Relaxed structures from a DFT study of the reaction Ru(acac)3* → Ru(CH3C(O)CHC(CH2)O)(acac)2* + H* on Ru(0001) precovered with 5.0 H per nm²

They can include metastable forms and reference structures, such as a clean host or a free molecule. Learned potentials proposed many of the starting structures, and made any amorphous part.

A slab (H8Ru100), relaxed in rev-vdW-DF2 with the first 50 atoms held:
108
Lattice="13.5531 0 0 -6.7765 11.7373 0 0 0 27.5" pbc="T T F"
Ru 0 1.565 6
Ru 2.711 1.565 6
Ru 5.421 1.565 6
Ru 8.132 1.565 6
Ru 10.842 1.565 6
Ru -1.355 3.912 6
Ru 1.355 3.912 6
Ru 4.066 3.912 6
Ru 6.777 3.912 6
Ru 9.487 3.912 6
Ru -2.711 6.26 6
Ru 0 6.26 6
Ru 2.711 6.26 6
Ru 5.421 6.26 6
Ru 8.132 6.26 6
Ru -4.066 8.607 6
Ru -1.355 8.607 6
Ru 1.355 8.607 6
Ru 4.066 8.607 6
Ru 6.776 8.607 6
Ru -5.421 10.955 6
Ru -2.711 10.955 6
Ru 0 10.955 6
Ru 2.711 10.955 6
Ru 5.421 10.955 6
Ru 1.355 0.782 8.138
Ru 4.066 0.782 8.138
Ru 6.777 0.782 8.138
Ru 9.487 0.782 8.138
Ru 12.198 0.782 8.138
Ru 0 3.13 8.138
Ru 2.711 3.13 8.138
Ru 5.421 3.13 8.138
Ru 8.132 3.13 8.138
Ru 10.843 3.13 8.138
Ru -1.355 5.477 8.138
Ru 1.355 5.477 8.138
Ru 4.066 5.477 8.138
Ru 6.777 5.477 8.138
Ru 9.487 5.477 8.138
Ru -2.711 7.825 8.138
Ru 0 7.825 8.138
Ru 2.711 7.825 8.138
Ru 5.421 7.825 8.138
Ru 8.132 7.825 8.138
Ru -4.066 10.172 8.138
Ru -1.355 10.172 8.138
Ru 1.355 10.172 8.138
Ru 4.066 10.172 8.138
Ru 6.777 10.172 8.138
Ru 0.001 1.565 10.273
Ru 2.712 1.563 10.275
Ru 5.416 1.57 10.266
Ru 8.132 1.563 10.277
Ru 10.846 1.564 10.256
Ru -1.353 3.912 10.279
Ru 1.356 3.912 10.272
Ru 4.067 3.909 10.262
Ru 6.777 3.908 10.261
Ru 9.491 3.912 10.274
Ru -2.708 6.254 10.267
Ru 0.004 6.258 10.255
Ru 2.713 6.257 10.271
Ru 5.424 6.256 10.276
Ru 8.128 6.261 10.267
Ru -4.063 8.608 10.265
Ru -1.354 8.606 10.28
Ru 1.353 8.606 10.271
Ru 4.064 8.609 10.281
Ru 6.78 8.605 10.275
Ru -5.423 10.96 10.254
Ru -2.716 10.956 10.272
Ru -0.002 10.958 10.269
Ru 2.711 10.958 10.271
Ru 5.424 10.954 10.271
Ru 1.354 0.784 12.332
Ru 4.071 0.793 12.334
Ru 12.197 0.792 12.332
Ru 0.015 3.121 12.335
Ru 2.711 3.13 12.333
Ru 5.424 3.134 12.329
Ru 8.127 3.135 12.335
Ru 1.346 5.473 12.332
Ru 9.482 5.479 12.35
Ru -4.088 10.178 12.346
Ru 6.758 0.813 12.352
Ru 9.499 0.811 12.355
Ru 10.841 3.114 12.353
Ru 6.798 5.444 12.351
Ru -1.339 5.49 12.352
Ru 4.054 5.45 12.352
Ru -2.723 7.807 12.353
Ru -0.003 7.79 12.356
Ru 2.692 7.79 12.377
Ru 5.443 7.813 12.405
Ru 8.161 7.815 12.351
Ru -1.371 10.177 12.374
Ru 1.358 10.172 12.4
Ru 4.086 10.205 12.376
Ru 6.792 10.194 12.35
H 8.129 0.025 13.414
H -2.701 4.691 13.415
H 4.051 7.004 13.426
H 6.804 7.021 13.427
H -2.742 9.408 13.422
H -0.001 9.389 13.417
H 2.7 9.399 13.416
H 5.448 9.425 13.426
